Relaxed structures from a DFT study of Si on Ga's site at the As core of the 30° Shockley partial in GaAs (F-43m)

They can include metastable forms and reference structures, such as a clean host or a free molecule. Learned potentials proposed many of the starting structures, and made any amorphous part.

The defect in the dipole's cell (As288Ga287Si, charge +1), relaxed in r2SCAN:
576
Lattice="21.4436 -19.6645 0.9696 20.3312 19.6645 -0.8532 0 0 16.0337" pbc="T T T"
As 12.495 9.405 -0.357
Ga 28.723 10.219 -0.291
As 17.203 6.14 -0.178
As 24.154 6.121 -0.152
Ga 26.46 6.934 -0.207
As 19.493 9.398 -0.163
As 26.427 9.386 -0.212
Ga 14.832 10.215 -0.23
Ga 21.81 10.209 -0.159
As 14.857 12.675 -0.205
Ga 24.118 13.478 -0.155
As 21.917 2.852 -0.068
Ga 17.287 3.695 -0.108
Ga 24.223 3.669 -0.097
Ga 19.526 6.947 -0.149
As 21.809 12.664 -0.125
Ga 17.189 13.488 -0.133
As 24.141 15.934 -0.083
Ga 15.233 0.438 0.037
Ga 22.03 0.4 0.049
As 17.253 15.943 -0.048
Ga 19.583 16.778 -0.023
As 12.957 -0.426 0.11
Ga 26.862 -2.86 0.238
Ga 12.975 -2.935 0.27
As 29.295 -6.939 0.403
As 31.644 -3.588 0.395
Ga 10.729 -6.318 0.463
Ga 31.623 -6.068 0.497
As 10.751 -3.901 0.466
As 8.391 -7.008 0.591
Ga 6.103 -2.899 0.713
As 6.172 -0.422 0.833
Ga 34 -2.808 0.861
Ga 3.919 0.443 0.95
As 41.226 -0.423 1.095
Ga 38.935 0.412 1.158
As 4.222 2.886 1.2
As 34.163 -0.367 1.277
Ga 6.576 3.695 1.271
As 6.636 6.149 1.368
Ga 34.489 3.745 1.504
As 34.526 6.188 1.534
Ga 8.983 6.923 1.558
Ga 11.329 10.254 1.621
As 9.596 -0.615 1.743
As 11.436 2.826 1.709
As 32.19 2.992 1.674
As 13.695 6.14 1.73
Ga 29.909 6.992 1.669
As 29.891 9.434 1.691
Ga 13.755 3.691 1.818
Ga 27.682 3.675 1.85
As 27.623 6.132 1.789
Ga 16.026 6.953 1.812
As 16.005 9.406 1.788
As 22.964 9.39 1.842
Ga 18.331 10.217 1.84
Ga 25.273 10.201 1.801
As 25.264 12.654 1.831
As 18.44 2.861 1.92
As 25.384 2.854 1.912
Ga 20.755 3.673 1.925
As 20.684 6.125 1.864
Ga 22.998 6.937 1.853
As 18.343 12.672 1.874
Ga 20.663 13.489 1.891
As 30.042 -0.411 1.955
Ga 25.521 0.401 2.011
As 20.713 15.945 1.973
Ga 23.029 16.776 1.952
As 16.258 -0.412 2.109
As 23.218 -0.42 2.051
Ga 11.758 0.421 2.086
Ga 18.568 0.413 2.066
As 18.73 -16.788 2.207
Ga 21.04 -15.956 2.174
As 21.043 -3.684 2.194
Ga 16.409 -2.866 2.215
Ga 23.357 -2.871 2.194
As 21.104 -13.501 2.251
Ga 16.496 -12.67 2.311
Ga 23.422 -12.681 2.262
As 16.501 -10.218 2.336
As 23.447 -10.226 2.29
Ga 18.809 -9.405 2.291
Ga 25.771 -9.412 2.334
As 18.788 -6.952 2.276
As 25.766 -6.956 2.308
Ga 14.15 -6.152 2.346
Ga 21.1 -6.138 2.259
As 14.11 -3.686 2.302
As 28.052 -3.681 2.286
Ga 30.374 -2.823 2.322
Ga 28.093 -6.136 2.38
Ga 9.554 -3.009 2.398
Ga 32.17 0.652 2.377
As 30.452 -10.265 2.484
Ga 11.875 -9.444 2.463
As 11.86 -6.997 2.491
As 32.794 -6.936 2.537
Ga 7.234 -6.202 2.61
As 7.251 -3.754 2.663
Ga 7.498 0.427 2.736
Ga 35.137 -6.15 2.758
As 35.192 -3.693 2.842
Ga 37.547 -2.89 2.935
As 2.847 -0.423 2.961
Ga 0.557 0.422 3.027
As 37.792 -0.436 3.144
Ga 35.508 0.365 3.242
As 7.798 2.835 3.259
As 35.617 2.855 3.458
Ga 10.165 3.6 3.63
As 10.166 6.079 3.602
Ga 33.378 6.987 3.558
Ga 31.085 3.844 3.688
As 31.05 6.26 3.677
Ga 12.495 6.939 3.708
As 12.497 9.41 3.654
Ga 28.736 10.22 3.715
As 28.842 2.858 3.841
As 17.195 6.131 3.832
Ga 26.467 6.945 3.799
As 19.493 9.396 3.845
As 26.433 9.397 3.795
Ga 14.83 10.225 3.78
Ga 21.811 10.211 3.85
As 14.849 12.685 3.807
As 14.933 2.862 3.859
As 21.92 2.854 3.938
Ga 17.262 3.68 3.903
Ga 24.224 3.669 3.91
As 24.161 6.123 3.855
Ga 19.519 6.943 3.861
As 21.818 12.668 3.882
Ga 17.181 13.491 3.881
Ga 24.131 13.487 3.853
As 24.182 15.947 3.924
Ga 22.056 0.403 4.043
Ga 28.913 0.377 3.98
As 17.236 15.945 3.972
Ga 19.564 16.777 3.99
As 19.756 -0.415 4.064
As 26.626 -0.425 4.059
Ga 15.059 0.42 4.094
As 22.186 -16.782 4.17
Ga 17.577 -15.963 4.229
Ga 24.511 -15.95 4.182
As 17.572 -3.685 4.219
As 24.529 -3.692 4.222
Ga 19.876 -2.867 4.186
As 12.735 -0.428 4.201
As 17.638 -13.503 4.298
As 24.583 -13.496 4.267
Ga 19.946 -12.682 4.263
Ga 26.912 -12.68 4.333
As 19.963 -10.225 4.293
Ga 15.345 -9.407 4.349
Ga 22.279 -9.409 4.291
As 15.322 -6.954 4.338
As 22.263 -6.955 4.273
Ga 17.628 -6.139 4.279
Ga 24.585 -6.145 4.297
Ga 12.936 -2.879 4.302
Ga 26.849 -2.869 4.255
As 13.048 -10.24 4.434
As 26.949 -10.221 4.352
As 29.3 -6.936 4.409
As 31.661 -3.585 4.4
Ga 29.285 -9.409 4.46
Ga 10.667 -6.143 4.481
Ga 31.63 -6.067 4.502
As 10.634 -3.657 4.492
As 8.382 -6.994 4.599
Ga 6.168 -2.901 4.716
As 6.423 -0.437 4.806
Ga 34.042 -2.846 4.853
Ga 4.092 0.419 4.93
Ga 32.257 0.647 4.859
As 41.159 -0.423 5.12
Ga 38.868 0.415 5.198
As 4.248 2.875 5.199
As 34.381 -0.433 5.273
Ga 6.59 3.684 5.26
As 6.645 6.142 5.365
Ga 34.511 3.751 5.482
As 34.534 6.192 5.541
As 32.229 2.973 5.636
Ga 8.982 6.938 5.563
Ga 11.329 10.26 5.629
As 11.388 2.791 5.726
As 13.68 6.12 5.741
Ga 29.903 7.001 5.708
As 29.888 9.44 5.711
Ga 13.725 3.66 5.826
Ga 27.672 3.679 5.828
As 27.617 6.136 5.797
Ga 16.014 6.942 5.819
As 16 9.398 5.793
As 22.961 9.386 5.849
Ga 18.328 10.21 5.846
Ga 25.27 10.194 5.811
As 25.256 12.645 5.845
As 30.244 -0.354 5.948
As 18.441 2.86 5.923
As 25.376 2.853 5.921
Ga 20.754 3.673 5.931
As 20.685 6.124 5.871
Ga 22.998 6.934 5.858
As 18.344 12.666 5.878
Ga 20.664 13.487 5.894
Ga 23.031 16.781 5.945
Ga 18.591 0.412 6.046
Ga 25.479 0.399 6.048
As 20.718 15.943 5.971
As 16.297 -0.417 6.067
As 23.185 -0.423 6.077
As 18.717 -16.786 6.218
Ga 21.031 -15.954 6.184
As 21.035 -3.685 6.207
Ga 16.408 -2.87 6.213
Ga 23.348 -2.873 6.206
As 21.1 -13.499 6.259
Ga 16.501 -12.663 6.317
Ga 23.418 -12.674 6.27
As 16.499 -10.21 6.347
As 23.449 -10.219 6.298
Ga 18.808 -9.402 6.302
Ga 25.775 -9.405 6.344
As 18.783 -6.948 6.288
As 25.775 -6.948 6.316
Ga 14.156 -6.158 6.346
Ga 21.096 -6.138 6.27
As 14.114 -3.702 6.288
As 28.076 -3.663 6.29
Ga 30.403 -2.787 6.32
Ga 11.62 0.392 6.287
Ga 11.874 -9.447 6.437
As 11.862 -7.003 6.43
Ga 28.105 -6.125 6.386
As 30.451 -10.255 6.494
As 32.791 -6.931 6.548
Ga 7.225 -6.217 6.628
Ga 9.518 -3.008 6.618
As 7.223 -3.775 6.709
Ga 35.132 -6.145 6.778
As 35.177 -3.688 6.878
As 2.872 -0.416 6.904
Ga 7.348 0.438 6.939
Ga 37.528 -2.877 6.956
Ga 0.58 0.423 6.986
As 37.71 -0.418 7.198
As 9.512 -0.614 7.255
Ga 35.413 0.443 7.332
As 7.753 2.856 7.286
As 35.601 2.901 7.478
Ga 10.135 3.615 7.628
As 10.155 6.088 7.611
Ga 33.371 6.99 7.564
Ga 31.087 3.724 7.673
As 31.07 6.178 7.675
Ga 12.489 6.94 7.713
As 12.496 9.41 7.661
Ga 28.722 10.218 7.727
As 28.814 2.882 7.839
As 17.199 6.136 7.838
Ga 26.459 6.932 7.81
As 26.426 9.384 7.805
Ga 14.832 10.218 7.786
As 14.857 12.677 7.812
Ga 29 0.437 7.912
As 14.95 2.857 7.86
As 21.914 2.85 7.948
Ga 17.265 3.688 7.904
Ga 24.221 3.668 7.92
As 24.152 6.12 7.865
Ga 19.521 6.944 7.868
As 19.49 9.395 7.854
Ga 21.807 10.206 7.858
As 21.805 12.661 7.892
Ga 17.189 13.489 7.884
Ga 24.113 13.475 7.862
As 24.134 15.93 7.936
As 26.699 -0.413 8.033
As 17.253 15.944 7.969
Ga 19.583 16.779 7.994
As 19.715 -0.415 8.088
Ga 15.21 0.421 8.078
Ga 22.022 0.399 8.066
As 22.191 -16.782 8.169
Ga 17.578 -15.958 8.244
Ga 24.516 -15.952 8.178
As 17.556 -3.682 8.231
As 24.54 -3.685 8.226
Ga 19.864 -2.866 8.198
As 12.965 -0.453 8.187
As 17.637 -13.499 8.307
As 24.585 -13.498 8.267
Ga 19.947 -12.68 8.273
Ga 26.917 -12.691 8.333
As 19.966 -10.224 8.3
Ga 22.282 -9.407 8.299
As 22.27 -6.952 8.279
Ga 17.615 -6.137 8.292
Ga 24.591 -6.139 8.303
Ga 12.98 -2.915 8.308
Ga 26.861 -2.861 8.254
As 13.027 -10.222 8.441
As 26.95 -10.229 8.359
Ga 15.333 -9.407 8.361
As 15.306 -6.95 8.355
As 29.295 -6.939 8.422
As 31.644 -3.588 8.413
Ga 29.283 -9.413 8.472
Ga 10.725 -6.312 8.48
Ga 31.624 -6.069 8.515
As 10.754 -3.9 8.483
As 8.389 -7.011 8.607
Ga 6.094 -2.903 8.728
Ga 34.001 -2.808 8.877
As 6.132 -0.428 8.862
Ga 3.895 0.445 8.975
As 41.227 -0.423 9.111
Ga 38.935 0.412 9.174
As 4.213 2.886 9.218
As 34.164 -0.367 9.294
Ga 6.568 3.693 9.274
As 6.632 6.146 9.387
Ga 34.489 3.745 9.52
As 34.526 6.188 9.549
Ga 8.977 6.923 9.581
Ga 11.328 10.252 9.64
As 11.428 2.817 9.702
As 32.191 2.992 9.69
As 13.691 6.135 9.743
Ga 29.909 6.991 9.686
As 29.891 9.432 9.707
As 9.566 -0.627 9.781
Ga 13.746 3.684 9.818
As 27.623 6.131 9.806
Ga 16.022 6.95 9.826
As 16.002 9.403 9.804
Ga 25.271 10.197 9.818
As 25.261 12.65 9.847
As 18.435 2.858 9.931
As 25.384 2.853 9.928
Ga 20.751 3.672 9.94
Ga 27.682 3.674 9.866
As 20.681 6.123 9.881
Ga 22.995 6.934 9.87
As 22.961 9.387 9.858
Ga 18.329 10.215 9.856
As 18.341 12.67 9.891
Ga 20.66 13.487 9.908
As 30.043 -0.411 9.971
Ga 25.522 0.4 10.026
As 20.71 15.943 9.991
Ga 23.024 16.774 9.969
As 16.262 -0.415 10.142
As 23.219 -0.421 10.065
Ga 11.729 0.412 10.105
Ga 18.571 0.412 10.096
As 18.729 -16.788 10.223
Ga 21.039 -15.956 10.19
As 21.042 -3.685 10.208
Ga 16.409 -2.868 10.239
Ga 23.357 -2.871 10.21
As 21.103 -13.501 10.266
Ga 16.496 -12.67 10.326
Ga 23.422 -12.682 10.277
As 16.5 -10.218 10.349
As 23.447 -10.226 10.306
Ga 18.809 -9.406 10.307
Ga 25.771 -9.412 10.35
As 18.788 -6.952 10.29
As 25.766 -6.956 10.324
Ga 21.1 -6.138 10.275
As 14.109 -3.687 10.334
As 28.052 -3.681 10.302
Ga 30.374 -2.823 10.338
Ga 14.15 -6.152 10.375
Ga 28.092 -6.136 10.397
Ga 9.547 -3.019 10.408
Ga 32.171 0.651 10.391
As 30.45 -10.265 10.509
Ga 11.876 -9.45 10.478
As 11.861 -7.005 10.503
As 32.794 -6.937 10.556
Ga 7.23 -6.207 10.625
As 7.245 -3.76 10.678
Ga 7.478 0.411 10.749
Ga 35.136 -6.151 10.775
As 35.191 -3.694 10.86
Ga 37.547 -2.89 10.952
As 2.833 -0.424 10.986
Ga 0.547 0.422 11.049
As 37.792 -0.437 11.161
Ga 35.508 0.365 11.259
As 7.776 2.821 11.272
As 35.617 2.855 11.475
Ga 10.137 3.57 11.604
As 10.166 6.055 11.63
Ga 33.379 6.984 11.575
Ga 31.085 3.843 11.705
As 31.05 6.258 11.694
Ga 12.494 6.926 11.723
As 12.494 9.399 11.672
Ga 28.735 10.216 11.732
As 17.192 6.127 11.847
Ga 26.467 6.944 11.815
As 26.432 9.396 11.812
Ga 14.827 10.218 11.797
As 14.847 12.68 11.825
As 14.932 2.86 11.867
As 28.842 2.858 11.858
Ga 17.268 3.676 11.917
Ga 24.225 3.669 11.926
As 24.161 6.123 11.871
Ga 19.518 6.94 11.878
As 19.491 9.394 11.862
Ga 21.81 10.209 11.867
As 21.817 12.666 11.899
Ga 17.179 13.488 11.898
Ga 24.13 13.485 11.869
As 24.18 15.945 11.941
Ga 28.914 0.377 11.996
As 21.921 2.853 11.953
As 17.234 15.943 11.99
Ga 19.561 16.775 12.009
As 19.77 -0.418 12.082
As 26.627 -0.424 12.075
Ga 15.075 0.429 12.13
Ga 22.066 0.403 12.06
As 22.182 -16.781 12.188
Ga 17.577 -15.964 12.246
Ga 24.507 -15.948 12.199
As 17.58 -3.692 12.235
As 24.53 -3.692 12.238
Ga 19.884 -2.87 12.204
As 17.637 -13.504 12.313
As 24.579 -13.495 12.285
Ga 19.946 -12.683 12.279
Ga 26.908 -12.679 12.348
As 19.963 -10.226 12.308
Ga 22.279 -9.41 12.306
As 22.264 -6.956 12.288
Ga 17.633 -6.145 12.297
Ga 24.585 -6.145 12.313
Ga 12.931 -2.906 12.342
Ga 26.85 -2.868 12.271
As 12.697 -0.427 12.278
As 26.948 -10.221 12.369
Ga 15.348 -9.416 12.366
As 15.328 -6.964 12.356
As 29.298 -6.936 12.428
As 31.66 -3.586 12.417
As 13.049 -10.244 12.451
Ga 29.283 -9.408 12.481
Ga 10.67 -6.168 12.494
Ga 31.629 -6.068 12.52
As 10.636 -3.686 12.491
As 8.38 -6.998 12.614
Ga 6.165 -2.904 12.73
As 6.414 -0.438 12.821
Ga 34.041 -2.846 12.87
Ga 4.083 0.419 12.949
Ga 32.257 0.646 12.877
As 41.154 -0.424 13.143
Ga 38.865 0.415 13.218
As 4.245 2.875 13.218
As 34.381 -0.433 13.29
Ga 6.586 3.689 13.271
As 6.641 6.145 13.382
Ga 34.511 3.75 13.5
As 34.534 6.191 13.559
Ga 8.981 6.928 13.583
Ga 11.328 10.255 13.646
As 32.229 2.972 13.653
Ga 29.904 6.999 13.724
As 29.889 9.438 13.728
As 11.406 2.717 13.773
Ga 27.673 3.679 13.845
As 13.67 6.098 13.76
As 27.618 6.135 13.814
Ga 16.011 6.929 13.836
As 15.995 9.388 13.81
Ga 25.274 10.198 13.828
As 18.447 2.861 13.939
As 25.377 2.853 13.937
Ga 13.762 3.636 13.856
Ga 20.76 3.674 13.947
As 20.687 6.125 13.888
Ga 23 6.936 13.875
As 22.964 9.389 13.866
Ga 18.325 10.205 13.863
As 18.342 12.662 13.895
As 25.262 12.651 13.862
Ga 20.663 13.485 13.911
As 30.244 -0.354 13.965
As 20.717 15.942 13.988
Ga 23.032 16.78 13.962
As 16.317 -0.424 14.081
As 23.192 -0.423 14.094
Ga 18.611 0.414 14.06
Ga 25.484 0.4 14.066
As 18.715 -16.786 14.236
Ga 21.029 -15.954 14.203
As 21.041 -3.687 14.224
Ga 16.423 -2.879 14.23
Ga 23.353 -2.873 14.223
As 21.098 -13.499 14.277
Ga 16.502 -12.667 14.334
Ga 23.416 -12.674 14.288
As 23.447 -10.219 14.315
Ga 18.81 -9.406 14.319
As 18.787 -6.953 14.306
As 25.774 -6.947 14.333
Ga 21.1 -6.14 14.287
As 14.13 -3.719 14.307
As 28.076 -3.661 14.307
Ga 30.402 -2.786 14.337
Si 11.629 0.372 14.308
As 16.502 -10.216 14.364
Ga 25.773 -9.405 14.361
As 11.865 -7.01 14.448
Ga 14.162 -6.178 14.364
Ga 28.104 -6.122 14.403
As 30.451 -10.263 14.511
Ga 11.876 -9.454 14.455
As 32.79 -6.935 14.565
Ga 7.233 -6.211 14.645
Ga 9.543 -3.038 14.607
As 7.233 -3.761 14.724
Ga 35.131 -6.148 14.795
As 35.176 -3.69 14.895
As 2.873 -0.417 14.925
Ga 7.357 0.468 14.928
Ga 37.527 -2.878 14.974
Ga 0.581 0.423 15.006
As 9.553 -0.609 15.22
As 37.708 -0.419 15.217
Ga 35.411 0.442 15.35
As 7.761 2.871 15.301
As 35.6 2.9 15.496
As 10.163 6.068 15.621
Ga 33.371 6.989 15.582
Ga 10.147 3.589 15.683
Ga 31.087 3.724 15.691
As 31.07 6.178 15.692
Ga 12.492 6.935 15.734
Ga 29.001 0.437 15.93
As 14.97 2.868 15.893
As 28.814 2.882 15.856
As 19.725 -0.416 16.103
As 26.7 -0.412 16.052
As 22.192 -16.782 16.187
Ga 24.517 -15.951 16.198
As 17.564 -3.686 16.249
As 24.541 -3.685 16.245
Ga 19.871 -2.867 16.214
Ga 17.578 -15.958 16.263
As 17.637 -13.5 16.326
As 24.584 -13.497 16.285
Ga 19.946 -12.681 16.291
As 19.967 -10.225 16.318
Ga 22.282 -9.407 16.317
As 22.27 -6.953 16.298
Ga 17.621 -6.142 16.308
Ga 24.591 -6.139 16.32
Ga 26.915 -12.69 16.352
As 26.949 -10.228 16.375
Ga 15.336 -9.415 16.378
As 15.313 -6.96 16.371
As 13.028 -10.224 16.461
Ga 29.282 -9.412 16.487
